Relaxed point defects in YSn3 (Cmcm)

Each is one defect in a periodic cell, named by the atoms that it adds and removes. Nearby atoms may have rearranged, and its site needn't be the most stable one. Unless it was free, the lattice is the bulk crystal's, which may come from another functional.

One Y vacancy (Sn36Y11), relaxed in r2SCAN:
47
Lattice="8.7945 0 -4.3705 -2.1986 -11.1443 0 -4.3973 -22.2887 -13.1114" pbc="T T T"
Sn 2.205 -23.271 -16.391
Sn 2.311 -21.268 -14.271
Sn 4.398 -18.193 -14.277
Sn -2.201 -29.278 -14.206
Sn -2.191 -26.385 -14.204
Sn 2.2 -26.398 -14.204
Y 0.004 -24.02 -14.21
Sn -4.472 -29.414 -12.02
Sn -4.382 -26.486 -12.022
Sn 0.015 -26.447 -12.032
Sn -2.198 -23.267 -12.018
Sn 2.201 -23.24 -12.042
Y 0.023 -20.56 -12.04
Y 4.404 -20.539 -11.997
Sn 2.18 -18.189 -12.01
Sn -2.312 -21.263 -9.904
Y -4.396 -24.031 -9.838
Sn 2.18 -21.302 -9.834
Sn -0.001 -18.141 -9.837
Sn 4.388 -18.127 -9.835
Sn 0.001 -15.25 -9.838
Sn 4.403 -15.243 -9.837
Y 2.202 -12.889 -9.844
Sn 2.188 -18.176 -7.654
Sn -2.195 -15.303 -7.656
Sn 0.016 -12.098 -7.669
Y 6.593 -9.392 -7.669
Y 0 -20.548 -7.645
Sn -2.201 -18.188 -7.642
Sn 2.208 -15.289 -7.642
Sn 4.385 -12.093 -7.625
Sn 0.007 -15.258 -5.461
Y -2.203 -12.883 -5.464
Sn 0.012 -10.164 -5.463
Sn 2.195 -7.003 -5.457
Sn 6.607 -4.113 -5.463
Y 2.194 -12.898 -5.447
Sn 4.507 -10.115 -5.392
Sn 6.582 -7.048 -5.389
Sn -2.203 -15.303 -3.27
Sn 0 -12.102 -3.258
Y 2.182 -9.414 -3.259
Sn 4.459 -7.116 -3.278
Sn 0.006 -7.044 -3.287
Sn 4.397 -4.186 -3.271
Y -0.013 -1.738 -1.087
Sn -0.116 -10.127 -1.027

One Sn vacancy (Sn35Y12), relaxed in r2SCAN:
47
Lattice="8.7945 0 -4.3705 -2.1986 -11.1443 0 -4.3973 -22.2887 -13.1114" pbc="T T T"
Y 2.243 -31.701 -16.393
Sn 2.168 -23.306 -16.389
Sn -2.156 -26.327 -14.266
Sn -2.161 -29.212 -14.249
Sn 2.226 -26.352 -14.194
Y 0.018 -23.956 -14.163
Sn 2.193 -21.259 -14.241
Sn 4.382 -18.079 -14.247
Sn -4.305 -26.403 -12.071
Sn -4.406 -29.296 -12.012
Sn 0.011 -26.398 -12.047
Sn -2.183 -23.242 -12.014
Sn 2.211 -23.217 -12.009
Y 0.007 -20.48 -12.024
Y 4.392 -20.488 -12.031
Sn 2.197 -18.137 -12.031
Sn 4.404 -15.212 -9.852
Y -4.392 -23.993 -9.847
Sn -2.181 -21.251 -9.823
Sn 2.195 -21.238 -9.828
Sn -0.001 -18.091 -9.832
Sn 4.382 -18.1 -9.83
Sn 0.002 -15.209 -9.819
Y 2.205 -12.866 -9.834
Sn -0.009 -12.104 -7.656
Sn 4.401 -12.086 -7.651
Y 0.003 -20.484 -7.633
Sn -2.204 -18.146 -7.645
Sn 2.192 -18.14 -7.633
Sn -2.177 -15.255 -7.64
Sn 2.198 -15.256 -7.625
Y 6.585 -9.342 -7.631
Y 2.191 -12.815 -5.502
Sn -0.021 -10.141 -5.462
Sn 0.002 -15.2 -5.438
Y -2.208 -12.85 -5.449
Sn 4.389 -10.12 -5.428
Sn 2.206 -6.933 -5.412
Sn 6.545 -6.926 -5.42
Sn 6.556 -4.045 -5.406
Sn 0.022 -12.16 -3.275
Y 2.149 -9.426 -3.283
Sn 4.386 -7.174 -3.271
Sn 0.007 -7.008 -3.28
Sn -2.28 -15.256 -3.226
Sn 0.004 -10.136 -1.101
Y -0.004 -1.695 -1.091
